Relaxed surfaces of CdGaSbTe (Pmn21)

Miller indices refer to the conventional cell with roughly a = 4.4 Å, b = 8.8 Å, c = 6.2 Å. A slab's termination, or an adsorbate's site, needn't be the most stable one. Unless it was free, the lattice is the bulk crystal's, which may come from another functional.

A (010) slab (4 Cd, 4 Ga, 4 Sb and 4 Te atoms), relaxed in r2SCAN+rVV10:
16
Lattice="4.3539 0 0 0 6.2751 0 0 0 29.7652" pbc="T T F"
Te 0 1.238 6.835
Cd 2.177 2.787 7.597
Ga 0 0.123 9.248
Sb 2.177 4.895 9.349
Sb 0 1.728 11.357
Ga 2.177 3.231 11.393
Cd 0 0.03 13.54
Te 2.177 4.529 13.712
Te 0 1.391 16.053
Cd 2.177 3.168 16.225
Ga 0 0.093 18.373
Sb 2.177 4.865 18.408
Sb 0 1.758 20.416
Ga 2.177 3.261 20.518
Cd 0 5.925 22.168
Te 2.177 4.376 22.93

A (100) slab (6 Cd, 6 Ga, 6 Sb and 6 Te atoms), relaxed in r2SCAN+rVV10:
24
Lattice="6.2751 0 0 0 8.8754 0 0 0 25.2647" pbc="T T F"
Sb 4.996 3.443 6.838
Te 4.454 7.628 6.754
Cd 3.478 1.272 7.605
Ga 3.487 5.379 7.666
Cd 6.083 7.601 9.056
Ga 6.15 3.437 9.223
Te 1.261 1.148 9.307
Sb 1.553 5.466 9.418
Te 4.444 7.688 11.421
Sb 4.723 3.385 11.472
Cd 2.973 1.233 11.587
Ga 3.059 5.421 11.604
Ga 6.197 3.455 13.66
Cd 6.11 7.642 13.678
Te 1.307 1.188 13.844
Sb 1.586 5.491 13.792
Sb 4.691 3.409 15.847
Ga 3.012 5.439 16.042
Te 4.398 7.727 15.958
Cd 2.945 1.275 16.208
Ga 0.35 3.496 17.599
Cd 0.34 7.603 17.66
Sb 1.858 5.433 18.427
Te 1.317 1.247 18.511

A (122) slab (10 Cd, 10 Ga, 10 Sb and 10 Te atoms), relaxed in r2SCAN+rVV10 with the first 8 atoms held:
40
Lattice="10.7332 0 0 -3.6687 10.2319 0 0 0 23.5207" pbc="T T F"
Te 0.721 8.027 11.606
Te 0.79 0.481 11.679
Ga 7.139 5.324 11.736
Cd 3.511 7.884 11.694
Cd 3.579 0.477 11.847
Sb 4.515 5.331 11.835
Sb 8.115 2.911 11.915
Ga 0.006 3 11.871
Te 0.698 0.236 6.774
Te 7.843 3.008 6.977
Sb 0.689 7.585 7.053
Sb 4.304 5.244 7.234
Cd -0.366 10.054 7.653
Cd -0.215 2.638 7.768
Ga 6.817 5.184 7.944
Ga 3.151 7.511 7.851
Cd 7.136 9.284 9.238
Te 4.295 9.323 9.348
Te 4.36 1.721 9.436
Ga -0.016 6.618 9.409
Cd 7.177 1.843 9.5
Ga 3.559 4.255 9.608
Sb 0.922 4.19 9.714
Sb 8.075 6.679 9.65
Te 7.879 6.781 13.877
Te 4.393 9.454 13.882
Ga 3.618 4.099 14.039
Cd -0.041 6.702 14.029
Sb 4.652 1.681 14.087
Sb 0.98 4.11 14.053
Ga 7.305 1.776 14.202
Cd 7.225 9.554 14.224
Cd 3.205 7.719 15.662
Ga 3.345 0.204 15.762
Ga -0.103 2.49 15.794
Cd 7.007 4.914 15.769
Te 4.259 5.263 16.343
Te 0.59 8.089 16.455
Sb 8.132 2.542 16.575
Sb 0.957 0.305 16.725

A (010) slab (6 Cd, 6 Ga, 6 Sb and 6 Te atoms), relaxed in r2SCAN+rVV10 with the first 8 atoms held:
24
Lattice="4.3539 0 0 0 6.2751 0 0 0 38.6406" pbc="T T F"
Te 0 1.351 16.065
Cd 2.177 3.101 16.146
Ga 0 0.011 18.346
Sb 2.177 4.818 18.291
Ga 2.177 3.148 20.295
Sb 0 1.681 20.35
Cd 0 6.239 22.494
Te 2.177 4.488 22.575
Te 0 1.209 6.814
Cd 2.177 2.763 7.571
Ga 0 0.096 9.227
Sb 2.177 4.869 9.324
Sb 0 1.702 11.337
Ga 2.177 3.205 11.365
Cd 0 0.018 13.536
Te 2.177 4.509 13.677
Te 0 1.371 24.964
Cd 2.177 3.156 25.105
Ga 0 0.068 27.275
Sb 2.177 4.839 27.303
Sb 0 1.732 29.317
Ga 2.177 3.234 29.413
Cd 0 5.9 31.07
Te 2.177 4.347 31.826
